Relaxed structures from a DFT study of Ru substituting for Al at the Σ3 (112)[1-10] symmetric tilt grain boundary in CsCl-type RhAl

They can include metastable forms and reference structures, such as a clean host or a free molecule. Learned potentials proposed many of the starting structures, and made any amorphous part.

A periodic cell (Al95Rh96Ru), relaxed in r2SCAN with the first 24 atoms held:
192
Lattice="8.4246 5.159 0 -8.4246 5.159 0 0 0 29.5467" pbc="T T T"
Rh -2.107 2.631 0
Rh 2.106 2.631 0
Al -6.319 5.204 0
Al -2.106 5.204 0
Al 2.106 5.204 0
Al 6.318 5.204 0
Rh -2.106 7.79 0
Rh 2.106 7.79 0
Al 0 1.769 1.339
Al -4.212 6.928 1.339
Al 0 6.928 1.339
Al 4.212 6.928 1.339
Rh -4.213 4.329 1.374
Rh 0 4.329 1.374
Rh 4.213 4.329 1.374
Rh 0 9.488 1.374
Al 0 1.769 28.207
Rh -4.213 4.329 28.173
Rh 0 4.329 28.173
Rh 4.213 4.329 28.173
Al -4.212 6.928 28.207
Al 0 6.928 28.207
Al 4.212 6.928 28.207
Rh 0 9.488 28.173
Al -2.105 3.473 2.483
Al 2.107 3.473 2.481
Rh -6.317 6.066 2.51
Rh -2.106 6.066 2.509
Rh 2.107 6.066 2.509
Rh 6.32 6.066 2.509
Al -2.105 8.632 2.482
Al 2.107 8.632 2.483
Al 0.003 0.039 3.726
Al -4.21 5.2 3.73
Al 0.001 5.198 3.726
Al 4.215 5.199 3.726
Rh -4.211 2.615 3.775
Rh 0.002 2.614 3.775
Rh 4.214 2.614 3.776
Rh 0.001 7.772 3.775
Al -2.103 1.759 4.944
Al 2.11 1.758 4.947
Al -2.104 6.917 4.946
Al 2.109 6.918 4.944
Rh -6.315 4.346 4.954
Rh -2.104 4.345 4.954
Rh 2.109 4.343 4.954
Rh 6.322 4.343 4.953
Rh 0.006 0.901 6.174
Al -4.208 3.493 6.176
Al 0.005 3.487 6.174
Al 4.216 3.487 6.176
Rh -4.208 6.066 6.183
Rh 0.002 6.06 6.174
Rh 4.216 6.06 6.172
Al 0.003 8.646 6.174
Rh -2.101 2.634 7.376
Rh 2.113 2.629 7.387
Al -6.312 5.212 7.394
Al -2.102 5.212 7.395
Al 2.111 5.209 7.383
Al 6.323 5.209 7.383
Rh -2.102 7.788 7.387
Rh 2.111 7.793 7.375
Al 0.009 1.771 8.598
Rh -4.206 4.368 8.595
Rh 0.007 4.354 8.594
Rh 4.218 4.357 8.593
Al -4.206 6.94 8.638
Al 0.003 6.929 8.598
Al 4.218 6.937 8.594
Rh 0.005 9.513 8.594
Al -2.097 3.499 9.823
Al 2.121 3.493 9.831
Rh -6.314 6.072 9.831
Rh -2.097 6.072 9.831
Rh 2.111 6.083 9.788
Rh 6.327 6.082 9.787
Al -2.108 8.652 9.832
Al 2.111 8.658 9.823
Al 0.01 0.055 11.04
Rh 0.008 2.632 10.996
Rh -4.204 2.671 10.974
Rh 4.22 2.66 11.046
Al 0.004 5.214 11.04
Al 4.219 5.208 11.038
Rh 0.007 7.792 10.995
Al -4.205 5.236 11.069
Rh 2.103 4.369 12.208
Rh 6.337 4.369 12.21
Al -2.085 1.779 12.263
Al 2.154 1.813 12.341
Rh -6.32 4.334 12.263
Rh -2.089 4.333 12.263
Al 2.102 6.939 12.262
Al -2.137 6.97 12.339
Rh 4.221 6.167 13.305
Rh 0.002 0.886 13.393
Al -4.204 3.509 13.434
Al 0.019 3.453 13.437
Rh 0.016 6.046 13.392
Rh -4.203 6.065 13.437
Al -0.003 8.613 13.437
Ru 4.219 3.638 13.782
Al 2.158 5.054 14.729
Al 6.284 5.054 14.728
Rh 1.98 2.445 14.846
Rh -2.091 2.521 14.773
Al -6.316 5.09 14.776
Al -2.089 5.091 14.776
Rh -1.964 7.604 14.845
Rh 2.107 7.68 14.773
Rh -0.024 0.746 16.135
Al -4.204 3.291 16.103
Al -0.009 3.321 16.124
Al 4.221 3.254 16.122
Rh 0.042 5.905 16.134
Rh 4.221 5.871 16.093
Al 0.024 8.48 16.124
Rh -4.205 5.886 16.163
Al -2.108 1.62 17.237
Al 2.124 6.779 17.237
Al 2.097 1.618 17.256
Rh -6.314 4.189 17.294
Rh -2.095 4.19 17.293
Rh 2.116 4.193 17.3
Rh 6.324 4.193 17.3
Al -2.082 6.777 17.255
Al -4.205 5.065 18.504
Al 0.013 5.071 18.497
Al 4.219 5.064 18.487
Rh -4.205 7.649 18.547
Rh 4.219 7.64 18.525
Al 0.001 10.229 18.498
Rh 0.003 2.492 18.552
Rh 0.011 7.65 18.552
Al -2.099 3.368 19.714
Al 2.112 3.37 19.715
Rh -6.312 5.944 19.729
Rh -2.1 5.945 19.729
Rh 2.117 5.948 19.73
Rh 6.32 5.948 19.73
Al -2.1 8.529 19.715
Al 2.111 8.527 19.714
Al 0.004 1.657 20.948
Rh -4.207 4.236 20.941
Rh 0.007 4.244 20.948
Rh 4.217 4.241 20.946
Al -4.207 6.815 20.947
Al 0.007 6.816 20.948
Al 4.218 6.814 20.943
Rh 0.004 9.403 20.948
Rh -2.103 2.533 22.159
Rh 2.111 2.532 22.159
Al -6.315 5.111 22.157
Al -2.101 5.111 22.157
Al 2.111 5.112 22.157
Al 6.322 5.112 22.157
Rh -2.102 7.691 22.159
Rh 2.111 7.693 22.159
Rh 0.003 0.822 23.37
Al -4.209 3.407 23.37
Al 0.004 3.408 23.37
Al 4.216 3.407 23.369
Rh -4.209 5.978 23.367
Rh 0.004 5.981 23.371
Rh 4.216 5.98 23.369
Al 0.003 8.567 23.37
Al -2.104 1.696 24.6
Al 2.109 1.696 24.6
Rh -6.316 4.28 24.59
Rh -2.104 4.28 24.59
Rh 2.109 4.279 24.59
Rh 6.321 4.28 24.59
Al -2.103 6.855 24.6
Al 2.109 6.855 24.6
Rh 0.001 2.57 25.77
Al -4.211 5.155 25.818
Al 0.002 5.156 25.818
Al 4.214 5.155 25.818
Rh -4.211 7.728 25.77
Rh 0.002 7.729 25.771
Rh 4.214 7.729 25.77
Al 0.002 10.315 25.819
Rh -6.317 6.042 27.035
Rh -2.105 6.042 27.035
Rh 2.107 6.042 27.035
Rh 6.319 6.042 27.035
Al -2.105 3.449 27.066
Al 2.107 3.449 27.065
Al -2.105 8.607 27.065
Al 2.107 8.607 27.066

A periodic cell (Al95Rh96Ru), relaxed in r2SCAN with the first 24 atoms held:
192
Lattice="8.4246 5.159 0 -8.4246 5.159 0 0 0 29.5467" pbc="T T T"
Rh -2.107 2.631 0
Rh 2.106 2.631 0
Al -6.319 5.204 0
Al -2.106 5.204 0
Al 2.106 5.204 0
Al 6.318 5.204 0
Rh -2.106 7.79 0
Rh 2.106 7.79 0
Al 0 1.769 1.339
Al -4.212 6.928 1.339
Al 0 6.928 1.339
Al 4.212 6.928 1.339
Rh -4.213 4.329 1.374
Rh 0 4.329 1.374
Rh 4.213 4.329 1.374
Rh 0 9.488 1.374
Al 0 1.769 28.207
Rh -4.213 4.329 28.173
Rh 0 4.329 28.173
Rh 4.213 4.329 28.173
Al -4.212 6.928 28.207
Al 0 6.928 28.207
Al 4.212 6.928 28.207
Rh 0 9.488 28.173
Al -2.105 3.461 2.479
Al 2.107 3.461 2.479
Rh -6.317 6.054 2.509
Rh -2.105 6.054 2.509
Rh 2.107 6.054 2.509
Rh 6.319 6.055 2.508
Al -2.105 8.62 2.479
Al 2.107 8.62 2.479
Al 0.002 0.019 3.724
Al -4.21 5.178 3.725
Al 0.002 5.178 3.725
Al 4.214 5.178 3.724
Rh -4.211 2.592 3.772
Rh 0.002 2.592 3.772
Rh 4.214 2.592 3.772
Rh 0.002 7.751 3.772
Al -2.104 1.729 4.94
Al 2.109 1.728 4.942
Rh -2.103 4.313 4.95
Rh 6.321 4.312 4.95
Al -2.104 6.886 4.94
Al 2.108 6.887 4.942
Rh -6.315 4.312 4.952
Rh 2.108 4.312 4.952
Rh 0.005 0.862 6.17
Al -4.209 3.45 6.171
Al 0.004 3.45 6.171
Al 4.215 3.448 6.169
Rh -4.208 6.022 6.172
Rh 0.004 6.022 6.173
Rh 4.215 6.021 6.17
Al 0.005 8.607 6.169
Rh -2.101 2.589 7.373
Rh 2.111 2.581 7.382
Al -6.312 5.162 7.383
Al -2.101 5.162 7.383
Al 2.109 5.162 7.383
Al 6.323 5.164 7.375
Rh -2.101 7.742 7.378
Rh 2.111 7.74 7.382
Al 0.007 1.719 8.591
Rh -4.209 4.302 8.594
Rh 0.008 4.302 8.594
Rh 4.214 4.3 8.586
Al -4.206 6.874 8.598
Al 0.005 6.874 8.598
Al 4.216 6.878 8.591
Rh 0.009 9.459 8.586
Al -2.099 3.434 9.821
Al 2.116 3.436 9.829
Rh -6.311 6.012 9.815
Rh -2.1 6.009 9.812
Rh 2.112 6.012 9.815
Rh 6.325 6.026 9.777
Al -2.099 8.591 9.801
Al 2.109 8.595 9.829
Rh 0.015 2.572 10.993
Al -4.212 5.143 11.045
Al 0.014 5.143 11.045
Al -8.409 5.151 11.024
Al 4.211 5.151 11.025
Rh -4.204 7.727 11
Rh 0.007 7.727 11
Rh 4.212 7.731 10.994
Rh -2.098 4.262 12.248
Rh 6.326 4.312 12.158
Al -2.098 1.712 12.274
Al 2.111 1.698 12.307
Rh -6.328 4.267 12.264
Rh 2.131 4.267 12.264
Al -2.098 6.862 12.28
Al 2.119 6.856 12.308
Rh -0.035 0.827 13.395
Al -4.222 3.388 13.429
Al 0.024 3.388 13.428
Al 4.275 3.403 13.447
Rh -4.208 5.975 13.395
Rh 0.014 5.976 13.396
Rh 4.266 5.985 13.396
Al -0.048 8.562 13.448
Rh -2.098 2.505 14.773
Rh 2.152 2.549 14.774
Ru 6.33 4.914 14.772
Al -2.096 5.018 14.773
Al -6.315 5.129 14.773
Al 2.122 5.129 14.774
Rh -2.101 7.479 14.776
Rh 2.073 7.707 14.774
Al -4.222 3.387 16.118
Al 0.024 3.387 16.118
Al 4.274 3.402 16.1
Al -0.047 8.562 16.099
Rh -0.035 0.827 16.151
Rh -4.209 5.974 16.152
Rh 0.013 5.975 16.151
Rh 4.266 5.984 16.151
Al 2.11 1.697 17.239
Al 2.118 6.856 17.239
Al -2.098 1.711 17.272
Rh -6.328 4.267 17.284
Rh -2.098 4.261 17.299
Rh 2.131 4.266 17.283
Al -2.098 6.86 17.268
Rh 6.326 4.311 17.387
Al -4.212 5.142 18.502
Al 0.014 5.142 18.502
Al -8.41 5.151 18.522
Al 4.211 5.15 18.522
Rh -4.204 7.726 18.547
Rh 0.006 7.727 18.547
Rh 0.015 2.571 18.554
Rh 4.212 7.731 18.553
Al -2.099 3.434 19.726
Al 2.116 3.435 19.718
Rh -6.311 6.012 19.732
Rh -2.1 6.009 19.735
Rh 2.112 6.012 19.731
Al -2.1 8.591 19.745
Al 2.109 8.594 19.718
Rh 6.325 6.025 19.769
Al -4.206 6.874 20.95
Al 0.005 6.874 20.949
Al 0.007 1.718 20.956
Rh -4.209 4.302 20.953
Rh 0.008 4.302 20.953
Rh 4.214 4.3 20.96
Al 4.216 6.877 20.956
Rh 0.009 9.459 20.961
Rh -2.101 2.589 22.174
Rh 2.111 2.581 22.165
Al -6.312 5.162 22.164
Al -2.101 5.162 22.164
Al 2.109 5.162 22.163
Al 6.323 5.164 22.172
Rh -2.102 7.741 22.169
Rh 2.111 7.74 22.164
Rh 0.005 0.862 23.377
Al -4.209 3.45 23.375
Al 0.004 3.45 23.375
Al 4.215 3.448 23.378
Rh -4.208 6.021 23.374
Rh 0.004 6.021 23.374
Rh 4.215 6.021 23.377
Al 0.004 8.607 23.378
Al -2.104 1.729 24.607
Al 2.109 1.728 24.605
Rh -6.315 4.312 24.595
Rh -2.103 4.313 24.597
Rh 2.108 4.312 24.595
Rh 6.321 4.312 24.597
Al -2.103 6.886 24.606
Al 2.108 6.887 24.604
Al 0.002 0.018 25.823
Rh -4.211 2.593 25.774
Rh 0.002 2.592 25.774
Rh 4.214 2.592 25.774
Al -4.21 5.178 25.822
Al 0.002 5.177 25.822
Al 4.214 5.178 25.822
Rh 0.001 7.751 25.774
Rh -6.317 6.054 27.038
Rh -2.105 6.054 27.038
Rh 2.107 6.054 27.038
Rh 6.319 6.055 27.038
Al -2.105 3.461 27.068
Al 2.107 3.461 27.067
Al -2.105 8.62 27.068
Al 2.107 8.62 27.067

A periodic cell (Al95Rh96Ru), relaxed in r2SCAN with the first 24 atoms held:
192
Lattice="8.4246 5.159 0 -8.4246 5.159 0 0 0 29.5467" pbc="T T T"
Rh -2.107 2.631 0
Rh 2.106 2.631 0
Al -6.319 5.204 0
Al -2.106 5.204 0
Al 2.106 5.204 0
Al 6.318 5.204 0
Rh -2.106 7.79 0
Rh 2.106 7.79 0
Al 0 1.769 1.339
Al -4.212 6.928 1.339
Al 0 6.928 1.339
Al 4.212 6.928 1.339
Rh -4.213 4.329 1.374
Rh 0 4.329 1.374
Rh 4.213 4.329 1.374
Rh 0 9.488 1.374
Al 0 1.769 28.207
Rh -4.213 4.329 28.173
Rh 0 4.329 28.173
Rh 4.213 4.329 28.173
Al -4.212 6.928 28.207
Al 0 6.928 28.207
Al 4.212 6.928 28.207
Rh 0 9.488 28.173
Al -2.105 3.459 2.482
Al 2.107 3.459 2.481
Rh -6.317 6.052 2.509
Rh -2.105 6.052 2.51
Rh 2.107 6.052 2.508
Rh 6.32 6.052 2.508
Al -2.105 8.617 2.481
Al 2.107 8.618 2.481
Al 0.002 0.015 3.726
Al -4.21 5.174 3.727
Al 0.002 5.174 3.727
Al 4.214 5.174 3.726
Rh -4.21 2.589 3.773
Rh 0.002 2.589 3.773
Rh 4.214 2.588 3.774
Rh 0.002 7.747 3.774
Al -2.103 1.723 4.943
Al 2.109 1.722 4.943
Rh 6.321 4.308 4.95
Al -2.103 6.882 4.947
Al 2.109 6.881 4.943
Rh -6.315 4.306 4.953
Rh -2.103 4.309 4.956
Rh 2.109 4.306 4.952
Rh 0.004 0.855 6.171
Al -4.209 3.441 6.173
Al 0.005 3.44 6.174
Al 4.218 3.441 6.175
Rh -4.209 6.013 6.174
Rh 0.006 6.014 6.174
Rh 4.217 6.014 6.17
Al 0.003 8.6 6.174
Rh -2.101 2.573 7.379
Rh 2.113 2.57 7.381
Al -6.317 5.15 7.386
Al 2.115 5.149 7.387
Al -2.101 5.153 7.388
Al 6.323 5.151 7.387
Rh -2.1 7.738 7.379
Rh 2.109 7.729 7.381
Al 0.007 1.702 8.594
Rh -4.214 4.284 8.592
Rh 0.013 4.284 8.592
Rh 4.223 4.291 8.591
Al -4.204 6.862 8.599
Al 0.004 6.861 8.6
Al 4.218 6.861 8.595
Rh 0.002 9.45 8.591
Al -2.099 3.424 9.826
Al 2.11 3.427 9.825
Rh -6.319 5.993 9.812
Rh -2.099 5.989 9.802
Rh 2.119 5.994 9.812
Rh 6.326 6.006 9.802
Al 2.116 8.585 9.826
Al -2.1 8.555 9.873
Rh 0.013 2.556 10.994
Al -4.185 5.144 11.048
Al 4.221 5.133 11.042
Rh -4.232 7.714 10.985
Rh 0.034 7.715 10.986
Rh 4.215 7.715 10.994
Al 0.006 10.293 11.042
Al -0.013 5.145 11.05
Al -2.097 1.702 12.293
Al 2.106 1.684 12.288
Rh -6.338 4.243 12.267
Rh -2.099 4.222 12.269
Rh 2.142 4.243 12.266
Rh 6.327 4.334 12.257
Al 2.124 6.843 12.288
Ru -2.099 6.857 12.381
Rh 0.011 0.827 13.411
Al 4.28 3.322 13.41
Al -4.218 3.364 13.43
Al 0.023 3.365 13.429
Rh -4.277 5.913 13.411
Rh 0.083 5.916 13.413
Rh 4.22 5.985 13.411
Al -0.05 8.483 13.41
Al -2.096 5.177 14.723
Rh -2.097 2.547 14.788
Rh 2.116 2.536 14.783
Al -6.336 5.11 14.783
Al 2.144 5.11 14.781
Al 6.328 5.151 14.788
Rh 2.116 7.696 14.784
Rh -2.094 7.769 14.876
Al -4.203 3.423 16.109
Al 0.01 3.423 16.108
Al 4.221 3.431 16.113
Al 0.011 8.59 16.114
Rh 0.011 0.862 16.16
Rh -4.201 6.016 16.154
Rh 0.01 6.017 16.155
Rh 4.22 6.02 16.16
Al -2.098 1.728 17.263
Al 2.118 1.722 17.258
Rh -6.311 4.287 17.289
Rh -2.097 4.293 17.279
Rh 2.116 4.287 17.289
Rh 6.328 4.298 17.312
Al -2.097 6.88 17.273
Al 2.112 6.881 17.258
Al 0.009 0.007 18.508
Al -4.202 5.165 18.502
Al 0.006 5.165 18.502
Al 4.22 5.166 18.508
Rh -4.205 2.594 18.553
Rh 0.009 2.594 18.553
Rh 4.219 2.591 18.556
Rh 0.009 7.749 18.556
Al -2.099 3.455 19.716
Al 2.113 3.451 19.723
Rh -6.311 6.026 19.731
Rh -2.099 6.027 19.733
Rh 2.114 6.026 19.731
Rh 6.326 6.031 19.736
Al -2.099 8.612 19.727
Al 2.114 8.61 19.723
Al 0.006 1.731 20.951
Rh -4.206 4.317 20.953
Rh 0.006 4.316 20.953
Rh 4.218 4.316 20.954
Al -4.206 6.888 20.951
Al 0.006 6.888 20.951
Al 4.218 6.89 20.951
Rh 0.007 9.475 20.954
Rh -2.101 2.594 22.163
Rh 2.111 2.593 22.163
Al -6.313 5.173 22.162
Al -2.101 5.173 22.163
Al 2.111 5.173 22.163
Al 6.324 5.174 22.164
Rh -2.101 7.753 22.164
Rh 2.111 7.752 22.163
Rh 0.004 0.871 23.373
Al -4.208 3.458 23.374
Al 0.004 3.458 23.374
Al 4.216 3.458 23.374
Rh -4.208 6.03 23.373
Rh 0.004 6.03 23.373
Rh 4.216 6.03 23.373
Al 0.004 8.617 23.374
Al -2.103 1.735 24.603
Al 2.109 1.734 24.604
Rh -6.316 4.318 24.593
Rh -2.103 4.319 24.593
Rh 2.109 4.318 24.593
Rh 6.322 4.319 24.594
Al -2.103 6.894 24.604
Al 2.109 6.893 24.604
Al 0.002 0.023 25.821
Rh -4.21 2.597 25.772
Rh 0.002 2.596 25.772
Rh 4.214 2.597 25.772
Al -4.21 5.181 25.821
Al 0.002 5.181 25.822
Al 4.215 5.182 25.821
Rh 0.002 7.756 25.772
Rh -6.317 6.056 27.037
Rh -2.105 6.056 27.037
Rh 2.107 6.056 27.037
Rh 6.319 6.057 27.037
Al -2.105 3.463 27.067
Al 2.107 3.463 27.067
Al -2.105 8.623 27.067
Al 2.107 8.622 27.067

A periodic cell (Al95Rh96Ru), relaxed in r2SCAN with the first 24 atoms held:
192
Lattice="8.4246 5.159 0 -8.4246 5.159 0 0 0 29.5467" pbc="T T T"
Rh -2.107 2.631 0
Rh 2.106 2.631 0
Al -6.319 5.204 0
Al -2.106 5.204 0
Al 2.106 5.204 0
Al 6.318 5.204 0
Rh -2.106 7.79 0
Rh 2.106 7.79 0
Al 0 1.769 1.339
Al -4.212 6.928 1.339
Al 0 6.928 1.339
Al 4.212 6.928 1.339
Rh -4.213 4.329 1.374
Rh 0 4.329 1.374
Rh 4.213 4.329 1.374
Rh 0 9.488 1.374
Al 0 1.769 28.207
Rh -4.213 4.329 28.173
Rh 0 4.329 28.173
Rh 4.213 4.329 28.173
Al -4.212 6.928 28.207
Al 0 6.928 28.207
Al 4.212 6.928 28.207
Rh 0 9.488 28.173
Al -2.105 3.469 2.483
Al 2.107 3.469 2.483
Rh -6.317 6.062 2.509
Rh -2.105 6.061 2.511
Rh 2.107 6.062 2.51
Rh 6.319 6.062 2.51
Al -2.105 8.627 2.482
Al 2.107 8.627 2.482
Al 0.002 0.032 3.727
Al -4.21 5.191 3.727
Al 0.002 5.192 3.73
Al 4.214 5.191 3.727
Rh -4.211 2.606 3.775
Rh 0.001 2.607 3.775
Rh 4.214 2.606 3.775
Rh 0.001 7.765 3.777
Al -2.104 1.748 4.945
Al 2.108 1.748 4.945
Al -2.103 6.906 4.948
Al 2.107 6.906 4.947
Rh -6.316 4.332 4.954
Rh -2.103 4.334 4.956
Rh 2.108 4.334 4.955
Rh 6.32 4.331 4.954
Rh 0.003 0.887 6.172
Al -4.21 3.473 6.175
Al 0.003 3.478 6.176
Al 4.216 3.473 6.176
Rh -4.208 6.045 6.174
Rh 4.214 6.045 6.175
Rh 0.004 6.051 6.183
Al 0.003 8.632 6.179
Rh -2.102 2.615 7.379
Rh 2.11 2.617 7.377
Al -6.315 5.193 7.385
Al -2.102 5.194 7.394
Al 2.11 5.195 7.397
Al 6.322 5.191 7.386
Rh -2.1 7.77 7.388
Rh 2.109 7.77 7.388
Al 0.005 1.756 8.597
Rh -4.209 4.333 8.593
Rh 0.004 4.345 8.596
Rh 4.219 4.333 8.596
Al -4.207 6.909 8.598
Al 0.005 6.919 8.637
Al 4.215 6.907 8.601
Rh 0.005 9.498 8.594
Al -2.105 3.473 9.825
Al 2.114 3.477 9.826
Rh -2.107 6.047 9.827
Rh 2.117 6.048 9.831
Rh -6.313 6.06 9.789
Rh 6.325 6.056 9.797
Al -2.094 8.63 9.836
Al 2.104 8.63 9.832
Rh -4.21 2.604 10.994
Rh 0.007 2.638 10.976
Rh 4.215 2.605 10.995
Al -4.209 5.187 11.041
Al 4.221 5.187 11.049
Rh 0.008 7.78 11.025
Al 0.004 0.014 11.055
Al 0.007 5.201 11.061
Rh -6.294 4.349 12.209
Rh 6.311 4.341 12.225
Al -2.111 1.752 12.272
Al 2.123 1.756 12.272
Rh -2.115 4.303 12.253
Rh 2.126 4.313 12.262
Al -2.069 6.941 12.317
Al 2.062 6.95 12.351
Rh 0.007 0.978 13.324
Al -4.216 3.441 13.434
Al 4.232 3.435 13.444
Al 0.004 3.466 13.429
Rh -4.211 6.029 13.396
Rh -0.014 6.011 13.417
Rh 4.22 6.036 13.399
Rh 0.029 8.717 13.781
Al 6.37 5.047 14.732
Al -6.358 5.06 14.725
Rh -2.11 2.523 14.777
Rh 2.112 2.523 14.777
Al -2.108 5.094 14.775
Al 2.111 5.095 14.773
Ru -2.195 7.606 14.806
Rh 2.26 7.611 14.851
Rh 0.009 0.778 16.099
Al 0.007 3.337 16.106
Al 4.223 3.347 16.105
Al -4.188 3.352 16.124
Rh -4.232 5.931 16.139
Rh 4.25 5.939 16.138
Al 0.014 8.465 16.114
Rh 0.007 5.926 16.159
Al -2.091 1.649 17.242
Al 2.108 1.647 17.238
Al -2.112 6.813 17.242
Rh -6.316 4.221 17.295
Rh -2.1 4.214 17.297
Rh 2.122 4.216 17.288
Rh 6.333 4.229 17.295
Al 2.126 6.802 17.258
Rh 0.009 2.511 18.536
Al -4.211 5.097 18.497
Al 0.011 5.093 18.5
Al 4.226 5.096 18.494
Rh -4.209 7.677 18.547
Rh 0.008 7.677 18.545
Al 0.008 10.252 18.482
Rh 4.221 7.678 18.555
Al -2.1 3.392 19.716
Al 2.115 3.392 19.712
Rh -6.315 5.971 19.73
Rh -2.099 5.97 19.724
Rh 2.114 5.968 19.729
Rh 6.329 5.971 19.729
Al -2.099 8.552 19.71
Al 2.112 8.553 19.713
Al 0.006 1.676 20.944
Rh -4.207 4.266 20.948
Rh 0.006 4.261 20.943
Rh 4.22 4.264 20.947
Al -4.207 6.837 20.945
Al 0.006 6.836 20.945
Al 4.22 6.836 20.948
Rh 0.006 9.421 20.945
Rh -2.1 2.551 22.159
Rh 2.111 2.552 22.159
Al -6.314 5.13 22.156
Al -2.102 5.13 22.155
Al 2.112 5.129 22.157
Al 6.324 5.13 22.156
Rh -2.101 7.709 22.157
Rh 2.111 7.709 22.158
Rh 0.004 0.836 23.369
Al -4.208 3.423 23.369
Al 0.004 3.422 23.369
Al 4.217 3.423 23.369
Rh -4.208 5.995 23.369
Rh 0.004 5.994 23.368
Rh 4.217 5.995 23.37
Al 0.004 8.581 23.368
Al -2.103 1.707 24.6
Al 2.109 1.708 24.6
Rh -6.316 4.291 24.59
Rh -2.103 4.291 24.589
Rh 2.109 4.292 24.59
Rh 6.322 4.291 24.59
Al -2.103 6.866 24.599
Al 2.109 6.866 24.599
Al 0.002 0.004 25.818
Rh -4.21 2.578 25.77
Rh 0.002 2.578 25.77
Al -4.21 5.163 25.818
Al 0.002 5.163 25.818
Al 4.215 5.163 25.818
Rh -4.21 7.737 25.77
Rh 0.002 7.737 25.77
Rh -6.318 6.046 27.035
Rh -2.105 6.046 27.034
Rh 2.107 6.046 27.035
Rh 6.32 6.046 27.035
Al -2.105 3.453 27.065
Al 2.107 3.453 27.065
Al -2.105 8.612 27.065
Al 2.107 8.612 27.065
